Relaxed surfaces of V4O7 (P-1)

Miller indices refer to the conventional cell with roughly a = 5.5 Å, b = 6.8 Å, c = 7.0 Å, alpha = 64.0°, beta = 70.7°, gamma = 75.5°. A slab's termination, or an adsorbate's site, needn't be the most stable one. Unless it was free, the lattice is the bulk crystal's, which may come from another functional.

A (120) slab (42 O and 24 V atoms, net moment 36 μB), relaxed in r2SCAN+U:
66
Lattice="6.9662 0 0 0.4381 11.5991 0 0 0 22.7624" pbc="T T F"
O 5.853 0.565 7.427
O 5.773 5.207 7.645
O 0.473 9.696 7.598
O 1.155 6.855 7.992
O 2.309 4.18 8.053
O 0.129 2.984 8.162
O 3.531 1.482 8.31
V 0.428 4.963 8.26
V 7.085 11.116 8.442
O 1.27 0.465 8.455
V 4.021 4.994 8.513
V 5.368 2.176 8.572
V 1.816 2.343 8.685
O 2.896 9.366 8.653
V 1.166 8.32 8.806
V 3.534 11.253 8.844
V 4.584 8.41 8.975
O 5.336 10.362 9.126
O 3.883 6.688 9.26
O 4.79 3.68 9.615
O 6.373 7.984 9.645
O 6.027 1.079 10.03
O 0.5 5.178 10.051
O 0.788 10.061 10.173
O 1.823 2.496 10.394
O 1.831 7.696 10.662
O 3.125 11.313 10.689
O 4.172 8.693 10.913
V 5.988 9.612 10.948
V 2.409 9.566 11.116
O 3.037 4.949 11.209
V 7.009 6.755 11.178
V 3.569 6.761 11.295
V 4.813 4.05 11.539
O 5.293 5.961 11.463
V 1.348 4.089 11.565
V 2.412 1.188 11.847
V 5.969 1.232 11.761
O 4.189 2.112 11.849
O 6.607 3.12 12.062
O 5.699 11.081 12.109
O 6.6 8.322 12.356
O 0.651 0.712 12.601
O 0.842 5.63 12.684
O 2.259 9.736 12.789
O 2.015 2.851 13.112
O 3.469 7.105 13.062
O 4.481 4.172 13.521
O 3.102 0.475 13.742
V 3.816 2.4 13.787
O 5.551 1.504 13.928
V 5.289 11.097 13.949
V 0.265 2.564 13.953
V 6.491 8.453 14.091
V 4.252 5.836 14.28
O 4.766 9.205 14.276
V 2.905 8.72 14.354
V 1.682 11.385 14.365
V 0.906 5.865 14.482
O 6.959 10.307 14.486
O 1.216 7.766 14.571
O 5.979 6.631 14.702
O 0.203 4.005 14.796
O 2.525 5.606 15.122
O 0.904 1.232 15.185
O 2.48 10.143 15.386

A (120) slab (42 O and 24 V atoms, net moment 36 μB), relaxed in r2SCAN+U:
66
Lattice="6.9662 0 0 0.4381 11.5991 0 0 0 22.7624" pbc="T T F"
O 5.861 0.532 6.14
O 0.473 9.657 6.338
O 5.774 5.2 6.39
O 2.307 4.171 6.773
O 1.164 6.822 6.757
O 0.127 2.96 6.858
O 3.539 1.453 7.02
V 0.425 4.93 6.987
O 1.273 0.439 7.164
V 7.084 11.089 7.165
V 5.366 2.151 7.278
V 4.012 4.98 7.253
V 1.817 2.31 7.384
O 2.907 9.341 7.376
V 1.175 8.295 7.552
V 3.532 11.229 7.56
V 4.597 8.401 7.718
O 5.348 10.341 7.858
O 3.888 6.68 7.995
O 4.785 3.652 8.326
O 6.388 7.954 8.415
O 6.04 1.06 8.738
O 0.475 5.096 8.8
O 0.795 10.048 8.908
O 1.831 2.464 9.082
O 1.837 7.699 9.407
O 3.131 11.307 9.408
O 4.181 8.697 9.651
V 5.999 9.611 9.692
O 3.046 4.953 9.925
V 2.416 9.564 9.856
V 7.022 6.746 9.952
V 3.577 6.766 10.035
V 4.816 4.047 10.248
V 1.351 4.087 10.242
O 5.292 5.965 10.2
V 5.966 1.236 10.463
V 2.407 1.189 10.553
O 4.187 2.106 10.558
O 6.591 3.118 10.776
O 5.702 11.09 10.842
O 6.593 8.35 11.118
O 0.647 0.727 11.315
O 0.868 5.703 11.397
O 2.25 9.752 11.524
O 2.002 2.881 11.783
O 3.467 7.129 11.789
O 4.471 4.184 12.229
O 3.091 0.496 12.45
V 3.808 2.41 12.49
O 5.54 1.532 12.663
V 0.252 2.59 12.655
V 5.283 11.119 12.682
V 6.482 8.482 12.838
V 4.257 5.85 12.997
O 4.755 9.227 13.029
V 2.895 8.748 13.097
V 1.673 11.414 13.085
V 0.909 5.898 13.208
O 6.954 10.34 13.223
O 1.211 7.793 13.328
O 5.976 6.643 13.43
O 0.202 4.034 13.488
O 2.528 5.624 13.84
O 0.906 1.269 13.892
O 2.471 10.177 14.117

A (120) slab with H added as an adsorbate (1 H, 42 O and 24 V atoms, net moment 37 μB), relaxed in r2SCAN+U with the first 21 atoms held:
67
Lattice="6.9662 0 0 0.4381 11.5991 0 0 0 22.7624" pbc="T T F"
O 5.861 0.532 6.14
O 0.473 9.657 6.338
O 5.774 5.2 6.39
O 2.307 4.171 6.773
O 1.164 6.822 6.757
O 0.127 2.96 6.858
O 3.539 1.453 7.02
V 0.425 4.93 6.987
O 1.273 0.439 7.164
V 7.084 11.089 7.165
V 5.366 2.151 7.278
V 4.012 4.98 7.253
V 1.817 2.31 7.384
O 2.907 9.341 7.376
V 1.175 8.295 7.552
V 3.532 11.229 7.56
V 4.597 8.401 7.718
O 5.348 10.341 7.858
O 3.888 6.68 7.995
O 4.785 3.652 8.326
O 6.388 7.954 8.415
O 6.032 1.045 8.721
O 0.475 5.104 8.799
O 0.807 10.04 8.914
O 1.824 2.477 9.079
O 1.835 7.7 9.417
O 3.139 11.295 9.414
O 4.179 8.695 9.652
V 5.999 9.615 9.689
O 3.045 4.952 9.924
V 2.418 9.562 9.876
V 3.584 6.748 9.998
V 7.023 6.741 9.959
V 4.812 4.028 10.248
O 5.287 5.963 10.213
V 1.331 4.084 10.259
V 2.393 1.196 10.531
V 5.97 1.249 10.45
O 4.179 2.096 10.55
O 6.573 3.126 10.755
O 5.725 11.088 10.841
O 6.582 8.349 11.121
O 0.644 0.758 11.257
O 0.874 5.716 11.407
O 2.279 9.751 11.571
O 2.004 2.882 11.786
O 3.465 7.118 11.785
O 4.46 4.151 12.223
O 3.103 0.453 12.416
V 3.803 2.357 12.49
O 5.543 1.508 12.668
V 0.282 2.56 12.704
V 5.281 11.11 12.673
V 6.461 8.476 12.835
V 4.275 5.805 12.97
V 2.909 8.587 13.042
V 1.68 11.345 12.986
O 4.714 9.227 13.056
V 0.894 5.861 13.238
O 6.946 10.304 13.217
O 5.97 6.619 13.427
O 1.174 7.822 13.396
O 0.211 4.064 13.504
O 0.936 1.302 13.848
O 2.55 5.681 13.832
O 2.548 10.077 14.331
H 1.966 9.873 15.068

A (120) slab with H added as an adsorbate (1 H, 42 O and 24 V atoms, net moment 37 μB), relaxed in r2SCAN+U with the first 21 atoms held:
67
Lattice="6.9662 0 0 0.4381 11.5991 0 0 0 22.7624" pbc="T T F"
O 5.861 0.532 6.14
O 0.473 9.657 6.338
O 5.774 5.2 6.39
O 2.307 4.171 6.773
O 1.164 6.822 6.757
O 0.127 2.96 6.858
O 3.539 1.453 7.02
V 0.425 4.93 6.987
O 1.273 0.439 7.164
V 7.084 11.089 7.165
V 5.366 2.151 7.278
V 4.012 4.98 7.253
V 1.817 2.31 7.384
O 2.907 9.341 7.376
V 1.175 8.295 7.552
V 3.532 11.229 7.56
V 4.597 8.401 7.718
O 5.348 10.341 7.858
O 3.888 6.68 7.995
O 4.785 3.652 8.326
O 6.388 7.954 8.415
O 6.05 1.061 8.734
O 0.447 5.093 8.793
O 0.799 10.047 8.909
O 1.831 2.462 9.084
O 1.828 7.695 9.401
O 3.134 11.304 9.409
O 4.179 8.694 9.651
V 6.005 9.61 9.692
O 3.052 4.954 9.891
V 2.415 9.565 9.866
V 7.02 6.742 9.961
V 3.553 6.764 10.008
V 4.827 4.04 10.244
V 1.353 4.088 10.241
O 5.275 5.978 10.311
V 2.415 1.19 10.548
V 5.988 1.235 10.461
O 4.203 2.098 10.548
O 6.603 3.122 10.781
O 5.721 11.092 10.837
O 6.639 8.369 11.122
O 0.661 0.728 11.317
O 0.866 5.673 11.35
O 2.256 9.763 11.536
O 2.018 2.881 11.788
O 3.369 7.155 11.772
O 4.485 4.156 12.221
O 3.102 0.495 12.442
V 3.831 2.39 12.477
O 5.56 1.532 12.666
V 0.273 2.605 12.668
V 5.29 11.127 12.676
V 4.351 5.906 12.814
V 6.52 8.534 12.842
O 4.771 9.236 13.014
V 2.894 8.764 13.116
V 1.695 11.431 13.094
V 0.813 5.927 13.19
O 6.969 10.376 13.241
O 5.964 6.696 13.388
O 1.221 7.829 13.418
O 0.246 4.015 13.558
O 0.939 1.287 13.902
O 2.701 5.582 13.929
O 2.501 10.208 14.131
H 2.707 4.777 14.457

A (120) slab with H added as an adsorbate (1 H, 42 O and 24 V atoms, net moment 37 μB), relaxed in r2SCAN+U with the first 21 atoms held:
67
Lattice="6.9662 0 0 0.4381 11.5991 0 0 0 22.7624" pbc="T T F"
O 5.861 0.532 6.14
O 0.473 9.657 6.338
O 5.774 5.2 6.39
O 2.307 4.171 6.773
O 1.164 6.822 6.757
O 0.127 2.96 6.858
O 3.539 1.453 7.02
V 0.425 4.93 6.987
O 1.273 0.439 7.164
V 7.084 11.089 7.165
V 5.366 2.151 7.278
V 4.012 4.98 7.253
V 1.817 2.31 7.384
O 2.907 9.341 7.376
V 1.175 8.295 7.552
V 3.532 11.229 7.56
V 4.597 8.401 7.718
O 5.348 10.341 7.858
O 3.888 6.68 7.995
O 4.785 3.652 8.326
O 6.388 7.954 8.415
O 6.06 1.039 8.725
O 0.488 5.106 8.784
O 0.802 10.047 8.92
O 1.838 2.454 9.086
O 1.834 7.71 9.406
O 3.112 11.297 9.42
O 4.17 8.704 9.647
V 5.995 9.608 9.696
O 3.063 4.933 9.892
V 2.406 9.559 9.866
V 3.592 6.732 9.974
V 7.036 6.733 9.982
V 4.836 4.023 10.237
O 5.297 5.963 10.2
V 1.353 4.083 10.259
V 5.984 1.239 10.441
V 2.406 1.188 10.577
O 4.209 2.064 10.565
O 6.58 3.118 10.712
O 5.715 11.091 10.851
O 6.592 8.358 11.131
O 0.632 0.747 11.39
O 0.889 5.683 11.384
O 2.219 9.747 11.565
O 3.447 7.124 11.739
O 2.024 2.87 11.781
O 4.495 4.144 12.193
O 3.057 0.492 12.462
V 3.833 2.396 12.5
V 0.287 2.511 12.65
V 5.25 11.11 12.683
O 5.527 1.52 12.77
V 6.439 8.462 12.849
V 4.305 5.821 12.936
V 2.87 8.52 12.992
O 4.684 9.225 13.053
V 1.735 11.19 13.069
V 0.948 5.768 13.275
O 6.913 10.366 13.267
O 5.94 6.687 13.37
O 1.151 7.796 13.43
O 0.266 4.181 13.587
O 2.682 5.757 13.856
O 0.97 1.208 14.107
O 2.471 10.146 14.126
H 0.28 1.084 14.768

A (120) slab with H added as an adsorbate (1 H, 42 O and 24 V atoms, net moment 37 μB), relaxed in r2SCAN+U with the first 21 atoms held:
67
Lattice="6.9662 0 0 0.4381 11.5991 0 0 0 22.7624" pbc="T T F"
O 5.861 0.532 6.14
O 0.473 9.657 6.338
O 5.774 5.2 6.39
O 2.307 4.171 6.773
O 1.164 6.822 6.757
O 0.127 2.96 6.858
O 3.539 1.453 7.02
V 0.425 4.93 6.987
O 1.273 0.439 7.164
V 7.084 11.089 7.165
V 5.366 2.151 7.278
V 4.012 4.98 7.253
V 1.817 2.31 7.384
O 2.907 9.341 7.376
V 1.175 8.295 7.552
V 3.532 11.229 7.56
V 4.597 8.401 7.718
O 5.348 10.341 7.858
O 3.888 6.68 7.995
O 4.785 3.652 8.326
O 6.388 7.954 8.415
O 6.037 1.046 8.739
O 0.48 5.11 8.811
O 0.823 10.052 8.892
O 1.827 2.474 9.08
O 1.839 7.684 9.415
O 3.141 11.296 9.414
O 4.155 8.693 9.657
V 6.013 9.594 9.7
V 2.404 9.553 9.865
O 3.04 4.946 9.95
V 7.002 6.763 9.952
V 3.578 6.761 10.055
V 4.82 4.037 10.247
O 5.283 5.941 10.196
V 1.345 4.085 10.253
V 2.414 1.196 10.522
V 5.974 1.193 10.459
O 4.205 2.08 10.557
O 6.591 3.08 10.794
O 5.787 11.041 10.913
O 6.586 8.296 11.039
O 0.663 0.717 11.317
O 0.841 5.639 11.457
O 2.213 9.743 11.544
O 2.009 2.869 11.774
O 3.487 7.114 11.837
O 4.479 4.148 12.221
O 3.095 0.482 12.376
V 3.816 2.414 12.483
O 5.517 1.482 12.741
V 0.258 2.564 12.659
V 5.189 11.128 12.735
V 6.405 8.327 12.875
V 1.773 11.437 13.047
V 4.197 5.77 13.055
V 2.866 8.686 13.091
O 4.746 9.278 13.109
V 0.876 5.848 13.219
O 1.183 7.75 13.385
O 6.984 10.471 13.432
O 5.924 6.48 13.465
O 0.215 3.957 13.552
O 0.999 1.274 13.884
O 2.512 5.555 13.908
O 2.479 10.174 14.109
H 7.075 10.318 14.382

A (120) slab with H added as an adsorbate (1 H, 42 O and 24 V atoms, net moment 37 μB), relaxed in r2SCAN+U with the first 21 atoms held:
67
Lattice="6.9662 0 0 0.4381 11.5991 0 0 0 22.7624" pbc="T T F"
O 5.861 0.532 6.14
O 0.473 9.657 6.338
O 5.774 5.2 6.39
O 2.307 4.171 6.773
O 1.164 6.822 6.757
O 0.127 2.96 6.858
O 3.539 1.453 7.02
V 0.425 4.93 6.987
O 1.273 0.439 7.164
V 7.084 11.089 7.165
V 5.366 2.151 7.278
V 4.012 4.98 7.253
V 1.817 2.31 7.384
O 2.907 9.341 7.376
V 1.175 8.295 7.552
V 3.532 11.229 7.56
V 4.597 8.401 7.718
O 5.348 10.341 7.858
O 3.888 6.68 7.995
O 4.785 3.652 8.326
O 6.388 7.954 8.415
O 6.028 1.045 8.744
O 0.465 5.099 8.8
O 0.806 10.043 8.902
O 1.826 2.482 9.078
O 1.832 7.697 9.41
O 3.125 11.308 9.408
O 4.162 8.704 9.651
V 5.977 9.638 9.706
O 3.045 4.954 9.923
V 7.013 6.745 9.93
V 2.403 9.57 9.864
V 3.572 6.767 10.026
V 4.82 4.039 10.24
V 1.343 4.091 10.24
O 5.288 5.964 10.204
V 2.406 1.209 10.532
V 5.956 1.186 10.476
O 4.201 2.089 10.555
O 6.585 3.114 10.781
O 5.784 11.048 10.913
O 6.578 8.333 11.111
O 0.645 0.735 11.334
O 0.872 5.71 11.4
O 2.226 9.757 11.543
O 1.997 2.901 11.765
O 3.458 7.137 11.792
O 4.46 4.182 12.213
O 3.038 0.534 12.359
V 3.816 2.405 12.48
V 0.247 2.6 12.646
O 5.539 1.572 12.728
V 6.455 8.366 12.818
V 5.226 11.166 12.849
V 4.236 5.834 12.976
V 1.778 11.479 13.047
V 2.912 8.745 13.098
O 4.792 9.145 13.118
V 0.933 5.873 13.201
O 5.981 6.601 13.405
O 1.214 7.782 13.375
O 0.214 4.04 13.501
O 7.034 10.289 13.47
O 0.935 1.286 13.901
O 2.547 5.599 13.858
O 2.564 10.237 14.106
H 7.243 10.164 14.406

A (120) slab with H added as an adsorbate (1 H, 42 O and 24 V atoms, net moment 37 μB), relaxed in r2SCAN+U with the first 21 atoms held:
67
Lattice="6.9662 0 0 0.4381 11.5991 0 0 0 22.7624" pbc="T T F"
O 5.861 0.532 6.14
O 0.473 9.657 6.338
O 5.774 5.2 6.39
O 2.307 4.171 6.773
O 1.164 6.822 6.757
O 0.127 2.96 6.858
O 3.539 1.453 7.02
V 0.425 4.93 6.987
O 1.273 0.439 7.164
V 7.084 11.089 7.165
V 5.366 2.151 7.278
V 4.012 4.98 7.253
V 1.817 2.31 7.384
O 2.907 9.341 7.376
V 1.175 8.295 7.552
V 3.532 11.229 7.56
V 4.597 8.401 7.718
O 5.348 10.341 7.858
O 3.888 6.68 7.995
O 4.785 3.652 8.326
O 6.388 7.954 8.415
O 6.036 1.058 8.736
O 0.471 5.108 8.803
O 0.816 10.05 8.897
O 1.819 2.471 9.082
O 1.841 7.699 9.408
O 3.119 11.304 9.405
O 4.16 8.695 9.649
V 6.019 9.583 9.716
V 2.411 9.562 9.844
O 3.04 4.949 9.919
V 3.585 6.748 10.006
V 7.013 6.775 9.979
V 4.809 4.036 10.244
O 5.284 5.943 10.196
V 1.335 4.103 10.251
V 2.396 1.188 10.537
V 5.944 1.216 10.459
O 4.175 2.088 10.548
O 6.578 3.11 10.785
O 5.688 11.082 10.848
O 6.589 8.332 11.093
O 0.631 0.71 11.307
O 0.868 5.693 11.432
O 2.253 9.772 11.536
O 1.984 2.871 11.771
O 3.484 7.105 11.796
O 4.449 4.145 12.214
O 3.061 0.472 12.435
V 3.789 2.387 12.481
V 0.239 2.605 12.649
O 5.529 1.527 12.666
V 5.267 11.124 12.697
V 6.451 8.471 12.934
V 2.902 8.625 12.946
V 4.258 5.79 13.019
V 1.626 11.456 13.026
O 4.68 9.276 13.141
V 0.883 5.897 13.242
O 6.97 10.451 13.257
O 1.227 7.824 13.446
O 0.206 4.011 13.527
O 5.968 6.509 13.464
O 0.95 1.284 13.887
O 2.536 5.625 13.852
O 2.407 10.162 14.244
H 1.69 9.846 14.808

A (120) slab with H added as an adsorbate (1 H, 42 O and 24 V atoms, net moment 37 μB), relaxed in r2SCAN+U with the first 21 atoms held:
67
Lattice="6.9662 0 0 0.4381 11.5991 0 0 0 22.7624" pbc="T T F"
O 5.861 0.532 6.14
O 0.473 9.657 6.338
O 5.774 5.2 6.39
O 2.307 4.171 6.773
O 1.164 6.822 6.757
O 0.127 2.96 6.858
O 3.539 1.453 7.02
V 0.425 4.93 6.987
O 1.273 0.439 7.164
V 7.084 11.089 7.165
V 5.366 2.151 7.278
V 4.012 4.98 7.253
V 1.817 2.31 7.384
O 2.907 9.341 7.376
V 1.175 8.295 7.552
V 3.532 11.229 7.56
V 4.597 8.401 7.718
O 5.348 10.341 7.858
O 3.888 6.68 7.995
O 4.785 3.652 8.326
O 6.388 7.954 8.415
O 6.034 1.066 8.743
O 0.458 5.091 8.804
O 0.768 10.063 8.893
O 1.826 2.484 9.082
O 1.802 7.647 9.407
O 3.197 11.395 9.399
O 4.201 8.68 9.646
V 2.46 9.627 9.742
V 6.004 9.611 9.696
O 3.035 4.954 9.913
V 7.025 6.744 9.957
V 3.55 6.768 9.991
V 1.345 4.096 10.244
V 4.816 4.063 10.246
O 5.281 5.968 10.219
V 2.416 1.226 10.539
V 5.955 1.246 10.458
O 4.19 2.132 10.568
O 6.591 3.12 10.791
O 5.701 11.092 10.865
O 6.58 8.351 11.155
O 0.651 0.747 11.278
O 0.87 5.709 11.416
O 2.268 9.888 11.622
O 2.008 2.9 11.797
O 3.457 7.134 11.763
O 4.48 4.193 12.233
O 3.111 0.508 12.471
V 3.814 2.422 12.501
O 5.546 1.535 12.676
V 0.264 2.59 12.655
V 5.273 11.125 12.697
V 6.478 8.482 12.864
V 2.88 8.716 12.902
V 4.281 5.868 12.956
V 1.673 11.38 12.969
V 0.928 5.89 13.229
O 4.733 9.216 13.161
O 6.961 10.343 13.234
O 5.997 6.632 13.435
O 1.228 7.834 13.419
O 0.225 4.031 13.506
O 0.934 1.228 13.824
O 2.557 5.641 13.825
O 2.449 10.196 14.284
H 1.733 9.883 14.849

A (120) slab with H added as an adsorbate (1 H, 42 O and 24 V atoms, net moment 37 μB), relaxed in r2SCAN+U with the first 21 atoms held:
67
Lattice="6.9662 0 0 0.4381 11.5991 0 0 0 22.7624" pbc="T T F"
O 5.861 0.532 6.14
O 0.473 9.657 6.338
O 5.774 5.2 6.39
O 2.307 4.171 6.773
O 1.164 6.822 6.757
O 0.127 2.96 6.858
O 3.539 1.453 7.02
V 0.425 4.93 6.987
O 1.273 0.439 7.164
V 7.084 11.089 7.165
V 5.366 2.151 7.278
V 4.012 4.98 7.253
V 1.817 2.31 7.384
O 2.907 9.341 7.376
V 1.175 8.295 7.552
V 3.532 11.229 7.56
V 4.597 8.401 7.718
O 5.348 10.341 7.858
O 3.888 6.68 7.995
O 4.785 3.652 8.326
O 6.388 7.954 8.415
O 6.058 1.074 8.743
O 0.449 5.134 8.831
O 0.795 10.072 8.91
O 1.839 2.449 9.086
O 1.774 7.731 9.407
O 3.137 11.303 9.41
O 4.176 8.714 9.652
V 6.002 9.61 9.691
O 3.052 4.903 9.923
V 6.996 6.732 9.934
V 2.405 9.57 9.874
V 3.528 6.783 9.982
V 1.396 4.058 10.234
V 4.84 4.03 10.27
V 6.02 1.235 10.471
O 5.325 5.948 10.547
V 2.439 1.181 10.557
O 4.23 2.087 10.557
O 6.641 3.114 10.813
O 5.753 11.086 10.853
O 6.662 8.343 11.114
O 0.689 0.717 11.325
O 0.948 5.669 11.447
O 2.267 9.738 11.551
O 2.036 2.86 11.795
O 3.394 7.162 11.869
O 4.481 4.088 12.243
O 3.141 0.458 12.448
V 3.862 2.341 12.501
O 5.604 1.518 12.693
V 0.315 2.599 12.693
V 4.469 5.893 12.673
V 5.338 11.109 12.689
V 6.557 8.504 12.843
O 4.824 9.22 13.024
V 0.897 5.91 13.125
V 2.963 8.684 13.1
V 1.744 11.381 13.101
O 7.006 10.341 13.25
O 6.085 6.656 13.38
O 1.245 7.749 13.44
O 0.329 4.055 13.574
O 0.983 1.275 13.889
O 2.708 5.57 13.877
O 2.523 10.163 14.122
H 2.706 4.734 14.357

A (120) slab with H added as an adsorbate (1 H, 42 O and 24 V atoms, net moment 37 μB), relaxed in r2SCAN+U with the first 21 atoms held:
67
Lattice="6.9662 0 0 0.4381 11.5991 0 0 0 22.7624" pbc="T T F"
O 5.861 0.532 6.14
O 0.473 9.657 6.338
O 5.774 5.2 6.39
O 2.307 4.171 6.773
O 1.164 6.822 6.757
O 0.127 2.96 6.858
O 3.539 1.453 7.02
V 0.425 4.93 6.987
O 1.273 0.439 7.164
V 7.084 11.089 7.165
V 5.366 2.151 7.278
V 4.012 4.98 7.253
V 1.817 2.31 7.384
O 2.907 9.341 7.376
V 1.175 8.295 7.552
V 3.532 11.229 7.56
V 4.597 8.401 7.718
O 5.348 10.341 7.858
O 3.888 6.68 7.995
O 4.785 3.652 8.326
O 6.388 7.954 8.415
O 6.029 0.991 8.631
O 0.477 5.12 8.808
O 0.809 10.015 8.939
O 1.809 2.479 9.087
O 1.844 7.7 9.425
O 3.116 11.296 9.414
O 4.188 8.69 9.651
V 6.006 9.623 9.691
O 3.051 4.957 9.93
V 2.426 9.561 9.856
V 3.593 6.746 9.97
V 7.02 6.753 9.954
V 4.809 4.031 10.231
V 1.329 4.101 10.24
O 5.295 5.966 10.213
V 2.386 1.197 10.531
V 5.913 1.218 10.472
O 4.139 2.124 10.561
O 6.594 3.178 10.799
O 5.615 11.024 10.864
O 6.579 8.356 11.153
O 0.66 0.724 11.333
O 0.881 5.741 11.416
O 2.279 9.774 11.55
O 1.982 2.895 11.791
O 3.477 7.131 11.784
O 4.458 4.178 12.232
O 3.068 0.481 12.481
V 3.783 2.409 12.49
V 0.224 2.618 12.626
O 5.522 1.547 12.694
V 5.263 11.132 12.686
V 6.472 8.498 12.854
V 4.28 5.835 12.974
V 2.924 8.614 12.957
V 1.648 11.464 13.026
O 4.716 9.241 13.143
V 0.909 5.901 13.231
O 6.962 10.361 13.224
O 5.991 6.642 13.437
O 1.199 7.859 13.426
O 0.213 4.057 13.498
O 2.55 5.689 13.838
O 0.908 1.263 13.896
O 2.434 10.148 14.242
H 1.716 9.826 14.8

A (120) slab with H added as an adsorbate (1 H, 42 O and 24 V atoms, net moment 37 μB), relaxed in r2SCAN+U with the first 21 atoms held:
67
Lattice="6.9662 0 0 0.4381 11.5991 0 0 0 22.7624" pbc="T T F"
O 5.861 0.532 6.14
O 0.473 9.657 6.338
O 5.774 5.2 6.39
O 2.307 4.171 6.773
O 1.164 6.822 6.757
O 0.127 2.96 6.858
O 3.539 1.453 7.02
V 0.425 4.93 6.987
O 1.273 0.439 7.164
V 7.084 11.089 7.165
V 5.366 2.151 7.278
V 4.012 4.98 7.253
V 1.817 2.31 7.384
O 2.907 9.341 7.376
V 1.175 8.295 7.552
V 3.532 11.229 7.56
V 4.597 8.401 7.718
O 5.348 10.341 7.858
O 3.888 6.68 7.995
O 4.785 3.652 8.326
O 6.388 7.954 8.415
O 6.045 1.06 8.739
O 0.478 5.097 8.802
O 0.787 10.079 8.923
O 1.829 2.455 9.084
O 1.795 7.76 9.412
O 3.125 11.314 9.404
O 4.17 8.732 9.651
V 5.986 9.617 9.693
O 3.041 4.91 9.933
V 2.401 9.58 9.863
V 7.001 6.734 9.975
V 3.546 6.774 9.963
V 1.376 4.092 10.239
V 4.825 4.054 10.254
O 5.337 5.919 10.305
V 2.419 1.192 10.546
V 5.963 1.236 10.451
O 4.2 2.098 10.571
O 6.605 3.096 10.809
O 5.706 11.093 10.86
O 6.559 8.36 11.158
O 0.648 0.706 11.312
O 0.928 5.731 11.419
O 2.284 9.779 11.562
O 2.008 2.857 11.794
O 3.518 7.162 11.877
O 4.471 4.146 12.251
O 3.085 0.462 12.44
V 3.813 2.404 12.503
O 5.544 1.519 12.721
V 0.262 2.599 12.654
V 5.29 11.141 12.706
V 6.493 8.489 12.864
V 4.329 5.851 12.952
V 2.963 8.609 12.984
V 1.667 11.425 13.011
V 0.966 5.902 13.234
O 4.756 9.29 13.17
O 7.004 10.358 13.215
O 1.222 7.857 13.424
O 0.238 4.037 13.501
O 6.027 6.644 13.452
O 2.587 5.656 13.847
O 0.953 1.239 13.879
O 2.454 10.162 14.263
H 1.744 9.85 14.836

A (120) slab with H added as an adsorbate (1 H, 42 O and 24 V atoms, net moment 37 μB), relaxed in r2SCAN+U with the first 21 atoms held:
67
Lattice="6.9662 0 0 0.4381 11.5991 0 0 0 22.7624" pbc="T T F"
O 5.861 0.532 6.14
O 0.473 9.657 6.338
O 5.774 5.2 6.39
O 2.307 4.171 6.773
O 1.164 6.822 6.757
O 0.127 2.96 6.858
O 3.539 1.453 7.02
V 0.425 4.93 6.987
O 1.273 0.439 7.164
V 7.084 11.089 7.165
V 5.366 2.151 7.278
V 4.012 4.98 7.253
V 1.817 2.31 7.384
O 2.907 9.341 7.376
V 1.175 8.295 7.552
V 3.532 11.229 7.56
V 4.597 8.401 7.718
O 5.348 10.341 7.858
O 3.888 6.68 7.995
O 4.785 3.652 8.326
O 6.388 7.954 8.415
O 6.044 1.071 8.749
O 0.484 5.092 8.797
O 0.79 10.077 8.929
O 1.827 2.448 9.086
O 1.796 7.756 9.415
O 3.123 11.309 9.411
O 4.169 8.73 9.656
V 5.989 9.614 9.694
O 3.048 4.903 9.92
V 3.547 6.768 9.949
V 2.401 9.575 9.877
V 6.999 6.728 9.98
V 1.384 4.092 10.24
V 4.832 4.058 10.245
O 5.332 5.92 10.257
V 2.419 1.19 10.549
V 5.97 1.243 10.462
O 4.2 2.103 10.577
O 6.612 3.103 10.829
O 5.703 11.097 10.859
O 6.568 8.36 11.16
O 0.656 0.699 11.315
O 0.91 5.702 11.394
O 2.281 9.756 11.58
O 2.016 2.861 11.808
O 3.508 7.122 11.878
O 4.481 4.174 12.248
O 3.086 0.469 12.454
V 3.817 2.406 12.503
O 5.548 1.528 12.718
V 0.271 2.607 12.682
V 5.279 11.137 12.697
V 6.455 8.488 12.865
V 4.264 5.838 12.977
V 2.925 8.566 13.017
V 1.662 11.411 13.015
O 4.723 9.282 13.146
V 0.906 5.89 13.228
O 6.981 10.351 13.217
O 5.888 6.65 13.386
O 1.173 7.825 13.484
O 0.269 4.003 13.596
O 0.951 1.218 13.888
O 2.837 5.716 13.933
O 2.435 10.137 14.27
H 1.725 9.838 14.849

A (120) slab (42 O and 24 V atoms, net moment 36 μB), relaxed in r2SCAN+U with the first 21 atoms held:
66
Lattice="6.9662 0 0 0.4381 11.5991 0 0 0 22.7624" pbc="T T F"
O 5.861 0.532 6.14
O 0.473 9.657 6.338
O 5.774 5.2 6.39
O 2.307 4.171 6.773
O 1.164 6.822 6.757
O 0.127 2.96 6.858
O 3.539 1.453 7.02
V 0.425 4.93 6.987
O 1.273 0.439 7.164
V 7.084 11.089 7.165
V 5.366 2.151 7.278
V 4.012 4.98 7.253
V 1.817 2.31 7.384
O 2.907 9.341 7.376
V 1.175 8.295 7.552
V 3.532 11.229 7.56
V 4.597 8.401 7.718
O 5.348 10.341 7.858
O 3.888 6.68 7.995
O 4.785 3.652 8.326
O 6.388 7.954 8.415
O 6.057 1.05 8.729
O 0.48 5.087 8.801
O 0.795 10.077 8.918
O 1.824 2.46 9.084
O 1.794 7.753 9.415
O 3.114 11.323 9.403
O 4.169 8.729 9.649
V 5.983 9.621 9.687
O 3.038 4.912 9.945
V 2.406 9.58 9.853
V 7.004 6.729 9.976
V 3.549 6.773 9.962
V 1.371 4.093 10.255
V 4.823 4.058 10.254
O 5.334 5.916 10.261
V 5.969 1.236 10.429
V 2.397 1.195 10.556
O 4.208 2.104 10.596
O 6.587 3.076 10.837
O 5.7 11.086 10.851
O 6.555 8.355 11.153
O 0.628 0.732 11.335
O 0.915 5.708 11.401
O 2.318 9.756 11.553
O 2.009 2.864 11.806
O 3.574 7.172 11.909
O 4.483 4.189 12.267
O 3.028 0.489 12.391
V 3.786 2.428 12.516
V 0.259 2.535 12.686
V 5.261 11.19 12.692
O 5.477 1.479 12.838
V 6.52 8.519 12.852
V 4.282 5.857 12.99
V 2.963 8.639 13.03
O 7.081 10.387 13.097
V 1.707 11.327 13.094
V 0.91 5.895 13.234
O 4.809 9.369 13.217
O 5.938 6.656 13.404
O 1.227 7.875 13.439
O 0.277 3.962 13.54
O 0.94 1.159 13.915
O 2.818 5.711 13.906
O 2.503 10.283 14.119
